Relaxed point defects in LaC2BrO6 (C2/c)

Each is one defect in a periodic cell, named by the atoms that it adds and removes. Nearby atoms may have rearranged, and its site needn't be the most stable one. Unless it was free, the lattice is the bulk crystal's, which may come from another functional.

Br in place of one La atom (Br9C16La7O48, charge +1, atomic moments summing to 0.9 μB), loosely relaxed in r2SCAN:
80
Lattice="-9.6869 0 0.0671 4.4637 -9.3216 -6.5232 -4.4637 -9.3216 6.5232" pbc="T T T"
O -5.101 -9.845 -5.45
C 1.275 -10.532 -5.244
O -3.406 -11.196 -5.093
Br -1.498 -8.413 -4.856
Br -6.342 -8.613 -4.819
O 0.402 -11.205 -4.648
C -4.281 -10.526 -4.493
O 2.095 -9.84 -4.293
O 1.787 -6.889 -4.317
O 0.279 -5.424 -3.508
O -4.604 -10.345 -3.315
O -0.658 -8.568 -2.975
O -5.528 -13.27 -2.915
O -1.995 -13.045 -2.45
O -1.902 -3.84 -2.443
O -6.897 -8.385 -2.223
C -6.077 -12.711 -1.85
O -6.973 -11.839 -1.895
C -1.214 -8.035 -1.892
O -2.115 -7.174 -1.914
La 1.082 -10.109 -1.769
C -6.049 -3.354 -1.847
Br 1.073 -5.534 -1.655
La -3.72 -14.738 -1.579
La -3.735 -5.43 -1.624
Br -8.528 -14.845 -1.532
C -1.409 -12.665 -1.358
O -5.347 -16.492 -1.284
O -0.477 -11.837 -1.325
Br -3.646 -10.355 -1.307
C -1.38 -3.392 -1.346
O -0.483 -2.522 -1.298
C -6.237 -8.041 -1.201
O -5.273 -7.257 -1.141
O -5.555 -13.162 -0.753
O -0.693 -8.519 -0.814
O -5.468 -3.733 -0.753
O -1.929 -13.246 -0.292
O -1.933 -3.951 -0.282
O -6.8 -17.887 -0.22
O -6.781 -8.653 -0.132
O -2.859 -1.027 0.104
O -7.735 -14.736 0.312
O -7.715 -5.376 0.347
O -2.863 -10.127 0.433
O -9.007 -10.152 0.755
O -4.217 -5.373 0.826
O -4.021 -14.937 0.863
O -9.255 -16.183 1.135
C -8.37 -15.348 1.339
C -8.238 -5.888 1.438
O -4.362 -11.507 1.482
C -3.458 -10.661 1.532
O -9.129 -6.772 1.47
Br -1.122 -13.11 1.624
La -1.118 -8.473 1.624
Br -1.115 -3.798 1.629
La -5.958 -13.379 1.668
Br -5.938 -8.314 1.657
La -5.963 -3.815 1.67
O -7.557 -11.502 1.844
C -8.469 -10.664 1.793
O -2.795 -6.769 1.863
C -3.683 -5.881 1.896
C -3.552 -15.363 1.992
O -7.886 -14.924 2.464
O -7.698 -5.383 2.505
O -2.922 -10.149 2.572
O -9.067 -10.137 2.894
O -4.211 -5.373 2.984
O -5.193 -8.693 3.464
O -9.995 -13.258 3.612
O -11.23 -8.518 4.14
C -5.696 -8.044 4.536
O -6.66 -7.263 4.491
O -11.44 -11.842 4.642
Br -8.291 -10.36 4.633
La -13.002 -10.122 5.098
C -10.711 -8.033 5.218
O -4.991 -8.36 5.537

Br in place of one La atom (Br9C16La7O48, charge -1, atomic moments summing to 0.8 μB), loosely relaxed in r2SCAN:
80
Lattice="-9.6869 0 0.0671 4.4637 -9.3216 -6.5232 -4.4637 -9.3216 6.5232" pbc="T T T"
O -4.216 -10.345 -5.66
C 0.828 -10.723 -5.219
Br -1.483 -8.329 -4.851
C -3.802 -10.723 -4.531
O -2.938 -11.625 -4.348
O 1.656 -6.762 -4.197
O 1.193 -10.303 -4.097
O -4.378 -10.088 -3.508
O 0.166 -5.317 -3.423
O -0.658 -8.463 -2.964
O -5.496 -13.186 -2.91
O -1.781 -13.293 -2.389
O -6.764 -8.481 -2.407
O -1.975 -3.749 -2.412
C -1.245 -7.997 -1.872
O -2.151 -7.137 -1.881
C -6.045 -12.655 -1.835
O -6.954 -11.801 -1.846
C -6.136 -3.397 -1.822
Br -3.674 -10.32 -1.739
La 1.136 -10.005 -1.749
La -3.747 -5.385 -1.646
Br -8.517 -14.885 -1.543
La -3.713 -14.673 -1.539
C -6.184 -8.035 -1.389
Br -8.652 -5.538 -1.378
O -5.271 -16.449 -1.281
C -1.306 -12.737 -1.325
O -0.421 -11.863 -1.315
O -5.292 -7.166 -1.313
C -1.424 -3.295 -1.335
O -0.523 -2.432 -1.322
O -0.743 -8.517 -0.808
O -5.686 -3.986 -0.767
O -5.513 -13.122 -0.747
O -6.697 -8.625 -0.26
O -1.951 -3.852 -0.255
O -6.762 -17.788 -0.214
O -1.907 -13.216 -0.239
O -7.746 -14.611 0.291
O -3.031 -0.81 0.252
O -2.823 -10.216 0.423
O -7.806 -5.472 0.409
Br -1.889 -16.973 0.788
O -8.934 -10.103 0.79
O -4.062 -5.536 0.783
O -4.071 -14.802 0.929
O -4.463 -2.325 1.097
O -9.058 -16.186 1.312
C -8.269 -15.249 1.361
O -9.288 -6.864 1.427
O -4.322 -11.539 1.477
C -3.409 -10.667 1.489
Br -5.903 -8.427 1.487
C -8.4 -6.006 1.491
La -1.167 -8.713 1.627
Br -1.114 -3.702 1.626
La -5.985 -13.164 1.672
Br -10.785 -13.034 1.725
La -5.943 -4.085 1.692
O -7.53 -11.421 1.928
C -8.461 -10.582 1.888
O -2.65 -6.862 1.909
C -3.56 -6.009 1.876
C -3.704 -15.184 2.086
O -7.757 -14.75 2.452
O -2.968 -10.161 2.598
O -7.883 -5.522 2.558
O -9.066 -10.117 2.959
O -4.139 -5.508 2.951
O -9.976 -13.163 3.612
O -5.036 -8.541 3.623
O -11.164 -8.474 4.151
O -6.602 -7.113 4.396
C -5.726 -7.979 4.55
O -11.479 -11.837 4.695
Br -8.255 -10.244 4.962
La -13.028 -9.998 5.092
C -10.652 -7.982 5.22
O -5.378 -8.444 5.76

Br in place of one C atom (Br9C15La8O48, charge +1), loosely relaxed in r2SCAN:
80
Lattice="-9.6869 0 0.0671 4.4637 -9.3216 -6.5232 -4.4637 -9.3216 6.5232" pbc="T T T"
O -4.517 -10.17 -5.631
C 0.919 -10.724 -5.145
Br -1.418 -8.426 -4.864
La 3.22 -8.835 -4.847
O -4.536 -7.262 -4.654
O 1.881 -6.824 -4.611
O -3.066 -11.467 -4.518
C -3.991 -10.633 -4.549
O 1.369 -10.247 -4.027
O -4.58 -10.141 -3.468
O 0.367 -5.498 -3.537
O -5.525 -13.142 -2.888
O -0.644 -8.497 -2.949
O -1.856 -13.206 -2.421
O -6.75 -8.542 -2.362
O -1.844 -3.9 -2.408
Br 1.262 -14.987 -1.98
O -2.155 -7.092 -1.991
C -1.258 -7.962 -1.904
C -6.104 -12.636 -1.806
O -7.003 -11.775 -1.83
C -6.18 -3.345 -1.822
La -3.769 -14.681 -1.605
Br -3.726 -10.24 -1.606
La 1.052 -10.019 -1.599
Br -8.54 -5.633 -1.56
La -3.753 -5.355 -1.616
O -5.237 -16.56 -1.291
C -1.392 -12.685 -1.337
O -0.463 -11.853 -1.293
C -6.211 -8.027 -1.304
O -5.316 -7.158 -1.322
C -1.358 -3.383 -1.321
O -0.481 -2.497 -1.311
O -0.796 -8.435 -0.795
O -5.635 -3.865 -0.777
O -5.609 -13.145 -0.723
O -2.026 -13.142 -0.263
O -6.678 -17.979 -0.239
O -6.76 -8.525 -0.202
O -1.935 -3.895 -0.246
O -7.408 -15.19 0.13
O -2.886 -10.042 0.305
O -7.768 -5.459 0.344
O -2.924 -0.894 0.329
O -4.05 -14.829 0.831
O -4.179 -5.492 0.762
O -8.934 -10.168 0.88
Br -8.743 -15.12 1.156
O -4.364 -11.403 1.348
O -4.441 -2.261 1.307
C -3.462 -10.533 1.38
O -9.249 -6.837 1.378
C -8.354 -5.972 1.415
La -5.765 -13.197 1.73
Br -1.265 -12.932 1.672
La -10.767 -8.635 1.699
Br -5.962 -8.341 1.68
La -6.059 -3.953 1.652
Br -10.81 -3.698 1.732
O -2.678 -6.807 1.804
C -3.578 -5.962 1.783
C -3.518 -15.316 1.902
C -8.371 -10.634 1.947
O -7.436 -11.453 1.957
O -7.965 -14.31 2.401
O -2.98 -10.057 2.475
O -7.866 -5.479 2.504
O -4.101 -5.393 2.894
O -8.953 -10.129 3.032
O -10.105 -13.153 3.594
O -5.14 -8.486 3.646
O -11.17 -8.526 4.128
O -11.542 -11.803 4.721
C -5.673 -7.922 4.713
O -6.568 -7.054 4.674
Br -8.173 -10.32 4.884
La -3.377 -9.989 4.922
C -10.609 -8.096 5.212
O -5.135 -8.345 5.821

Br in place of one C atom (Br9C15La8O48, charge -1), loosely relaxed in r2SCAN:
80
Lattice="-9.6869 0 0.0671 4.4637 -9.3216 -6.5232 -4.4637 -9.3216 6.5232" pbc="T T T"
O -4.488 -10.158 -5.602
C 0.976 -10.655 -5.139
Br -1.441 -8.432 -4.847
O -3.008 -11.503 -4.577
C -3.926 -10.665 -4.552
La -6.356 -8.712 -4.592
O 1.691 -6.924 -4.59
O 1.442 -10.215 -4.013
O -5.013 -6.954 -3.846
O 0.295 -5.444 -3.571
O -4.484 -10.183 -3.447
O -5.411 -13.082 -2.978
O -0.639 -8.582 -2.96
O -1.872 -13.24 -2.507
O -1.951 -3.885 -2.453
O -6.791 -8.614 -2.162
O -2.141 -7.203 -1.957
C -5.911 -12.54 -1.894
O -6.848 -11.705 -1.875
C -1.226 -8.044 -1.897
La -3.957 -5.617 -1.927
C -6.141 -3.332 -1.936
Br -8.243 -14.68 -1.707
La -3.773 -14.693 -1.659
Br 1.105 -5.615 -1.717
Br -3.639 -10.245 -1.576
La 1.05 -10.144 -1.565
C -1.43 -12.729 -1.417
O -0.503 -11.889 -1.364
C -1.406 -3.38 -1.411
O -0.509 -2.494 -1.432
O -5.284 -16.538 -1.327
C -6.268 -8.188 -1.056
O -5.363 -7.35 -0.961
O -5.609 -3.878 -0.905
O -5.325 -12.952 -0.814
O -0.714 -8.5 -0.804
O -0.549 -17.575 -0.565
O -2.072 -13.167 -0.349
O -1.916 -3.886 -0.297
O -6.751 -17.896 -0.23
O -7.421 -14.454 -0.043
O -6.839 -8.753 0.005
O -2.859 -10.048 0.338
O -7.722 -5.501 0.284
O -2.888 -0.786 0.342
O -4.103 -5.464 0.555
O -4.112 -14.843 0.794
O -9.104 -10.206 0.921
Br -8.611 -15.528 1.212
O -4.388 -2.193 1.298
O -4.392 -11.373 1.365
C -3.475 -10.532 1.408
O -9.218 -6.828 1.359
C -8.292 -5.988 1.368
Br -1.09 -3.67 1.494
La -5.921 -13.189 1.567
Br -1.267 -12.986 1.568
La -1.155 -8.541 1.64
La -5.91 -4.03 1.555
O -2.726 -6.824 1.68
C -3.64 -5.95 1.659
C -3.625 -15.338 1.878
Br -6.027 -8.46 1.868
O -7.571 -11.445 1.987
C -8.507 -10.625 1.989
O -7.6 -14.656 2.366
O -7.768 -5.517 2.449
O -2.999 -10.039 2.498
O -4.203 -5.472 2.727
O -9.031 -10.072 3.075
O -10.075 -13.13 3.466
O -5.127 -8.491 3.797
O -11.271 -8.473 4.138
O -11.493 -11.775 4.623
O -6.531 -7.043 4.825
Br -8.168 -10.242 4.937
La -3.391 -10.026 4.947
C -5.61 -7.881 4.865
C -10.685 -8.041 5.205

Br in place of one C atom (Br9C15La8O48, charge -3), loosely relaxed in r2SCAN:
80
Lattice="-9.6869 0 0.0671 4.4637 -9.3216 -6.5232 -4.4637 -9.3216 6.5232" pbc="T T T"
O -4.511 -10.167 -5.635
C 1.087 -10.673 -5.159
Br -3.231 -7.352 -5.09
O -3.472 -11.906 -4.667
La -6.309 -8.662 -4.675
C -4.198 -10.893 -4.61
O 1.982 -6.718 -4.621
Br -1.716 -9.409 -4.267
O 1.548 -10.187 -4.044
O -4.436 -7.321 -3.805
O -4.804 -10.469 -3.508
O -5.654 -13.295 -2.898
O -1.907 -13.164 -2.521
O 0.192 -7.9 -2.533
O -1.635 -3.666 -2.401
O -6.655 -8.555 -2.263
O -1.716 -6.876 -1.886
La -3.676 -5.437 -1.917
C -6.104 -3.207 -1.921
C -6.211 -12.779 -1.826
O -7.114 -11.913 -1.834
C -0.852 -7.8 -1.815
La -3.802 -14.64 -1.659
Br -8.362 -5.378 -1.688
Br -3.902 -10.437 -1.581
La 1.051 -10.022 -1.638
Br -8.588 -15.085 -1.481
C -1.42 -12.681 -1.425
O -0.485 -11.851 -1.398
C -1.224 -3.245 -1.284
C -6.172 -8.079 -1.166
O -5.283 -7.23 -1.055
O -0.347 -2.367 -1.115
O -1.002 -8.765 -0.917
O -5.581 -3.707 -0.872
O -5.691 -13.255 -0.74
O -0.666 -17.642 -0.642
O -6.675 -17.742 -0.55
O -2.027 -13.139 -0.352
O -1.882 -3.842 -0.282
O -6.796 -8.631 -0.11
O -7.913 -15.009 0.25
O -3.08 -10.118 0.248
O -7.656 -5.386 0.29
O -2.842 -0.775 0.312
O -4.122 -5.323 0.608
O -4.155 -15.035 0.789
O -9.048 -10.115 0.874
O -9.225 -6.814 1.11
C -8.312 -5.973 1.287
O -4.212 -2.279 1.317
O -4.512 -11.479 1.363
C -3.625 -10.617 1.362
La -1.275 -8.548 1.416
Br -1.15 -12.941 1.612
O -2.854 -6.838 1.647
La -5.939 -3.951 1.572
Br -1.21 -3.782 1.57
La -6.065 -13.39 1.7
Br -6.028 -8.398 1.744
C -3.742 -5.931 1.681
C -3.46 -15.257 1.852
O -7.498 -11.348 1.933
C -8.443 -10.552 1.934
O -3.088 -10.088 2.406
O -7.867 -5.593 2.433
O -7.744 -14.268 2.597
O -4.346 -5.551 2.763
O -3.892 -14.541 2.88
O -8.993 -10.019 3.027
O -10.058 -13.079 3.504
O -5.184 -8.488 3.715
O -11.246 -8.463 3.81
O -11.424 -11.614 4.585
C -5.704 -7.923 4.786
O -9.801 -7.061 4.774
O -6.634 -7.092 4.755
Br -8.163 -10.214 4.854
C -10.695 -7.951 4.873
La -12.993 -9.87 4.961

Br in place of one O atom (Br9C16La8O47, charge +1), loosely relaxed in r2SCAN:
80
Lattice="-9.6869 0 0.0671 4.4637 -9.3216 -6.5232 -4.4637 -9.3216 6.5232" pbc="T T T"
O -4.48 -10.025 -5.635
C 1.004 -10.762 -5.149
La 3.216 -8.741 -4.878
Br -1.307 -8.599 -4.872
O -3.102 -11.421 -4.551
C -3.993 -10.549 -4.561
O 1.756 -6.861 -4.615
O -4.848 -6.842 -4.577
O 1.45 -10.259 -4.042
O -4.575 -10.069 -3.474
O 0.318 -5.47 -3.528
O -0.62 -8.551 -2.955
O -5.494 -13.176 -2.863
O -1.893 -13.16 -2.468
O -6.752 -8.517 -2.385
O -1.825 -3.851 -2.361
O -2.156 -7.126 -2.056
Br 0.963 -15.005 -2.012
C -1.252 -7.978 -1.931
C -6.146 -3.359 -1.914
C -6.048 -12.637 -1.782
O -6.968 -11.796 -1.809
La -3.708 -14.704 -1.596
Br -3.716 -10.206 -1.616
La 1.097 -10.034 -1.608
Br -8.559 -5.618 -1.564
La -3.745 -5.308 -1.547
C -1.385 -12.676 -1.385
O -0.47 -11.829 -1.351
O -5.114 -16.682 -1.307
C -6.209 -8.019 -1.32
O -5.302 -7.168 -1.319
C -1.323 -3.373 -1.267
O -0.423 -2.507 -1.239
O -0.777 -8.411 -0.814
O -5.648 -3.822 -0.818
O -5.508 -13.102 -0.705
O -1.962 -13.19 -0.307
O -6.775 -8.529 -0.227
O -1.901 -3.898 -0.201
Br -7.324 -15.378 0.137
O -2.846 -10.033 0.281
O -7.762 -5.46 0.33
O -2.855 -0.929 0.315
O -4.269 -5.511 0.714
O -4.112 -14.796 0.837
O -8.958 -10.151 0.878
O -4.326 -11.376 1.34
O -4.341 -2.318 1.316
C -3.417 -10.513 1.361
O -9.257 -6.807 1.381
C -8.342 -5.96 1.409
Br -1.135 -13.043 1.589
La -6.087 -3.892 1.591
La -10.779 -8.59 1.683
Br -5.982 -8.398 1.659
C -8.394 -15.388 1.823
La -5.745 -13.102 1.789
O -2.808 -6.814 1.827
C -3.735 -6.001 1.762
Br -10.775 -3.724 1.777
C -3.595 -15.308 1.905
O -7.506 -11.504 1.932
C -8.412 -10.644 1.939
O -2.937 -10.03 2.45
O -7.837 -5.478 2.492
O -7.842 -14.552 2.552
O -4.373 -5.478 2.827
O -8.95 -10.135 3.035
O -10.01 -13.197 3.549
O -5.162 -8.577 3.609
O -11.138 -8.527 4.105
O -11.529 -11.838 4.557
O -6.581 -7.136 4.64
C -5.684 -8.003 4.676
Br -8.123 -10.359 4.883
La -13.015 -10.019 4.966
C -10.477 -8.232 5.176
O -5.132 -8.42 5.776
O -10.913 -8.914 6.221

O in place of one La atom (Br8C16La7O49, charge -1), loosely relaxed in r2SCAN:
80
Lattice="-9.6869 0 0.0671 4.4637 -9.3216 -6.5232 -4.4637 -9.3216 6.5232" pbc="T T T"
O -4.103 -10.434 -5.6
C 0.861 -10.715 -5.194
Br -1.476 -8.336 -4.853
C -3.721 -10.766 -4.446
O -2.854 -11.651 -4.204
O 1.234 -10.339 -4.05
O -6.911 -6.729 -3.628
O -4.331 -10.104 -3.46
O 0.376 -5.481 -3.497
O -0.668 -8.477 -2.95
O -5.497 -13.168 -2.927
O -7.235 -7.881 -2.725
O -1.723 -13.388 -2.368
O -1.856 -3.803 -2.439
C -6.037 -12.62 -1.851
O -6.944 -11.766 -1.864
C -1.255 -7.996 -1.864
O -2.148 -7.121 -1.886
C -6.12 -3.391 -1.812
Br -3.642 -10.308 -1.675
La 1.015 -10.106 -1.749
La -3.711 -5.327 -1.689
La -3.727 -14.674 -1.575
C -6.399 -7.799 -1.63
O -5.457 -7.002 -1.62
Br -8.42 -14.873 -1.544
O -5.278 -16.451 -1.306
C -1.322 -12.805 -1.293
O -0.44 -11.919 -1.27
Br -8.595 -5.499 -1.289
C -1.372 -3.322 -1.337
O -0.486 -2.452 -1.286
O -5.489 -13.075 -0.768
O -6.787 -8.629 -0.762
O -0.768 -8.519 -0.796
O -5.652 -3.985 -0.77
O -1.951 -3.866 -0.276
O -6.748 -17.788 -0.202
O -1.96 -13.235 -0.218
O -7.653 -14.613 0.247
O -3.048 -0.724 0.324
O -7.878 -5.305 0.447
O -2.819 -10.23 0.464
O -4.093 -5.636 0.704
O -4.156 -14.912 0.832
O -8.893 -10.092 0.762
O -4.422 -2.333 1.125
O -9.146 -16.079 1.175
C -8.291 -15.24 1.301
O -9.281 -6.833 1.399
O -4.316 -11.554 1.519
C -3.415 -10.67 1.534
C -8.417 -5.964 1.504
La -5.99 -13.177 1.636
Br -1.131 -3.708 1.626
La -1.143 -8.748 1.661
Br -5.952 -8.431 1.744
La -5.844 -4.079 1.697
O -2.606 -16.12 1.773
Br -10.808 -13.03 1.762
O -2.649 -6.925 1.837
C -3.563 -6.071 1.808
C -3.653 -15.23 1.938
O -7.557 -11.483 1.89
C -8.469 -10.61 1.873
O -7.77 -14.748 2.405
O -2.991 -10.138 2.635
O -7.842 -5.542 2.561
O -9.066 -10.17 2.938
O -4.101 -5.545 2.881
O -5.275 -8.668 3.485
O -9.962 -13.144 3.609
O -11.172 -8.499 4.165
O -6.69 -7.18 4.507
C -5.793 -8.032 4.607
O -11.473 -11.847 4.711
Br -8.226 -10.286 5.075
La -13.021 -9.979 5.159
C -10.649 -7.989 5.22
O -5.195 -8.461 5.616

O in place of one La atom (Br8C16La7O49, charge -3), loosely relaxed in r2SCAN:
80
Lattice="-9.6869 0 0.0671 4.4637 -9.3216 -6.5232 -4.4637 -9.3216 6.5232" pbc="T T T"
C 0.765 -10.798 -5.159
Br -1.469 -8.357 -4.851
O 1.713 -6.579 -4.589
C -3.738 -10.795 -4.473
O -2.88 -11.679 -4.195
O 1.13 -10.502 -3.992
O -4.342 -10.094 -3.514
O 0.209 -5.485 -3.307
O -5.526 -13.126 -2.985
O -0.622 -8.458 -2.954
O -6.828 -8.39 -2.522
O -1.976 -3.766 -2.485
O -1.697 -13.339 -2.289
C -1.222 -7.993 -1.871
O -2.137 -7.14 -1.898
C -5.99 -12.66 -1.843
C -6.113 -3.433 -1.776
O -6.898 -11.795 -1.729
Br -3.679 -10.261 -1.713
La -8.481 -9.95 -1.664
La -3.747 -5.402 -1.676
Br -8.454 -14.846 -1.538
C -6.246 -7.977 -1.478
O -5.309 -7.132 -1.439
C -1.453 -3.325 -1.385
O -0.52 -2.493 -1.358
C -1.271 -12.685 -1.27
O -0.385 -11.81 -1.285
Br -8.574 -5.629 -1.299
O -5.325 -16.454 -1.247
La -3.455 -14.933 -1.233
O -5.392 -13.182 -0.829
O -0.734 -8.496 -0.795
O -5.7 -4.068 -0.737
O -6.745 -8.511 -0.353
O -2.016 -3.849 -0.318
O -6.771 -17.842 -0.185
O -1.917 -13.054 -0.159
O -7.711 -14.573 0.255
O -2.868 -10.14 0.43
O -3.082 -0.779 0.408
O -2.434 -16.073 0.533
O -7.791 -5.489 0.521
O -4.065 -5.56 0.75
O -8.932 -10.006 0.807
O -8.574 -1.184 0.883
O -4.332 -14.611 1.036
O -4.551 -2.361 1.082
O -9.063 -16.159 1.203
C -8.278 -15.256 1.321
O -4.356 -11.492 1.461
C -3.412 -10.658 1.493
Br -5.84 -8.429 1.538
O -9.294 -6.862 1.527
La -6.116 -13.047 1.584
C -8.39 -6.017 1.613
Br -10.745 -12.955 1.749
La -1.176 -8.694 1.654
Br -1.164 -3.657 1.663
C -3.551 -6.009 1.844
La -5.929 -4.151 1.762
C -8.489 -10.456 1.933
O -2.624 -6.848 1.872
O -7.55 -11.297 1.979
C -3.774 -15.107 2.068
O -7.771 -14.728 2.411
O -2.89 -10.255 2.606
O -7.876 -5.543 2.675
O -4.118 -5.516 2.919
O -9.089 -10.005 2.988
O -5.004 -8.65 3.392
O -9.909 -13.126 3.654
O -11.228 -8.465 4.181
O -6.51 -7.257 4.319
C -5.605 -8.113 4.469
O -11.474 -11.894 4.745
Br -8.233 -10.22 5.149
La -13.046 -10.035 5.113
C -10.69 -7.992 5.248
O -5.146 -8.55 5.562

O in place of one La atom (Br8C16La7O49, charge -2, atomic moments summing to 0.8 μB), loosely relaxed in r2SCAN:
80
Lattice="-9.6869 0 0.0671 4.4637 -9.3216 -6.5232 -4.4637 -9.3216 6.5232" pbc="T T T"
O -4.137 -10.427 -5.644
C 0.827 -10.73 -5.185
Br -1.477 -8.322 -4.844
C -3.752 -10.763 -4.495
O 1.688 -6.746 -4.478
O -2.891 -11.657 -4.261
O 1.203 -10.408 -4.03
O -4.351 -10.098 -3.504
O 0.162 -5.48 -3.403
O -0.626 -8.461 -2.956
O -5.475 -13.196 -2.939
O -6.814 -8.402 -2.488
O -1.955 -3.771 -2.442
O -1.724 -13.311 -2.349
C -1.231 -7.995 -1.872
O -2.137 -7.133 -1.897
C -5.997 -12.674 -1.844
O -6.904 -11.813 -1.818
C -6.133 -3.395 -1.788
Br -3.68 -10.305 -1.721
La -8.48 -9.985 -1.654
La -3.765 -5.412 -1.661
Br -8.452 -14.865 -1.526
La -3.567 -14.774 -1.482
C -6.245 -7.983 -1.439
O -5.323 -7.124 -1.391
C -1.411 -3.325 -1.355
C -1.278 -12.726 -1.286
O -0.405 -11.843 -1.267
Br -8.579 -5.63 -1.258
O -0.491 -2.483 -1.339
O -5.263 -16.451 -1.247
O -5.439 -13.157 -0.781
O -0.741 -8.51 -0.804
O -5.686 -4.009 -0.746
O -6.755 -8.526 -0.322
O -1.954 -3.868 -0.28
O -6.769 -17.781 -0.193
O -1.9 -13.192 -0.201
O -7.688 -14.622 0.275
O -2.859 -10.204 0.44
O -3.061 -0.709 0.358
O -7.783 -5.461 0.455
O -2.332 -16.352 0.814
O -8.941 -10.038 0.788
O -4.047 -5.549 0.759
O -4.19 -14.665 0.926
O -4.472 -2.32 1.087
O -9.219 -16.028 1.243
C -8.33 -15.219 1.342
O -4.341 -11.538 1.506
C -3.42 -10.675 1.513
O -9.274 -6.861 1.47
C -8.381 -6.017 1.547
La -6.094 -13.081 1.614
La -1.173 -8.727 1.648
Br -5.893 -8.394 1.575
La -5.862 -4.093 1.744
Br -10.786 -3.709 1.707
Br -10.773 -13.002 1.754
O -7.571 -11.377 1.927
C -8.5 -10.519 1.902
O -2.629 -6.867 1.88
C -3.541 -6.012 1.856
C -3.806 -15.119 2.022
O -7.781 -14.734 2.432
O -2.939 -10.202 2.619
O -7.838 -5.532 2.59
O -4.1 -5.506 2.93
O -9.092 -10.078 2.966
O -5.074 -8.57 3.455
O -9.956 -13.132 3.638
O -11.173 -8.447 4.171
O -6.576 -7.185 4.431
C -5.661 -8.048 4.538
O -11.486 -11.853 4.738
Br -8.229 -10.225 5.106
La -13.077 -9.96 5.109
C -10.654 -7.972 5.242
O -5.19 -8.492 5.623

O in place of one Br atom (Br7C16La8O49, charge -1), loosely relaxed in r2SCAN:
80
Lattice="-9.6869 0 0.0671 4.4637 -9.3216 -6.5232 -4.4637 -9.3216 6.5232" pbc="T T T"
O -4.419 -10.211 -5.745
C 1.006 -10.63 -5.136
La -6.25 -8.687 -4.866
Br -1.514 -8.396 -4.869
C -4.003 -10.681 -4.608
O 1.85 -6.846 -4.606
O -3.1 -11.559 -4.526
O 1.524 -10.125 -4.062
O -4.618 -10.171 -3.579
O 0.352 -5.488 -3.558
O -0.68 -8.541 -2.994
O -5.562 -13.225 -2.936
O -6.692 -8.506 -2.431
O -1.854 -3.886 -2.429
O -1.911 -13.233 -2.26
C -6.118 -12.704 -1.853
O -7.028 -11.848 -1.862
C -1.26 -8.017 -1.914
O -2.164 -7.167 -1.935
C -5.981 -3.383 -1.735
O -6.885 -2.49 -1.657
Br 1.094 -14.926 -1.608
La -3.812 -14.781 -1.621
La -8.525 -9.983 -1.58
Br -8.552 -5.636 -1.569
La -3.8 -5.323 -1.617
O -0.638 -11.596 -1.388
Br -3.794 -10.192 -1.424
O -5.336 -16.515 -1.31
C -1.527 -12.447 -1.331
C -6.218 -8.005 -1.337
O -5.316 -7.147 -1.298
C -1.36 -3.397 -1.346
O -0.442 -2.554 -1.314
O -5.59 -13.188 -0.779
O -0.728 -8.497 -0.836
O -5.578 -3.954 -0.615
O -6.812 -17.887 -0.268
O -6.828 -8.496 -0.269
O -1.963 -3.883 -0.27
O -2.27 -12.713 -0.212
O -7.758 -14.74 0.329
O -2.886 -0.824 0.299
O -3.13 -9.934 0.352
O -7.781 -5.465 0.354
O -4.057 -14.863 0.803
O -8.936 -10.186 0.841
O -4.09 -5.517 0.861
O -1.955 -11.903 0.966
C -3.148 -11.015 1.314
O -9.254 -16.101 1.376
C -8.326 -15.262 1.41
O -4.251 -11.695 1.411
O -9.244 -6.854 1.412
C -8.345 -5.992 1.426
O -4.37 -2.162 1.396
La -1.174 -8.679 1.59
Br -1.156 -3.735 1.617
La -5.88 -13.259 1.669
Br -5.976 -8.38 1.668
La -5.954 -3.965 1.703
C -3.532 -15.326 1.891
C -8.414 -10.646 1.931
C -3.602 -5.997 1.948
O -7.515 -11.507 1.967
O -2.696 -6.854 2.002
O -2.66 -10.406 2.417
O -7.788 -14.816 2.487
O -7.826 -5.508 2.513
O -8.959 -10.084 3.001
O -4.202 -5.479 3.018
O -5.141 -8.572 3.508
O -9.87 -13.099 3.729
O -11.197 -8.532 4.093
C -5.683 -8.058 4.61
O -6.589 -7.195 4.616
Br -8.174 -10.282 4.883
La -12.961 -10.171 4.857
C -10.709 -8.059 5.184
O -5.137 -8.553 5.664
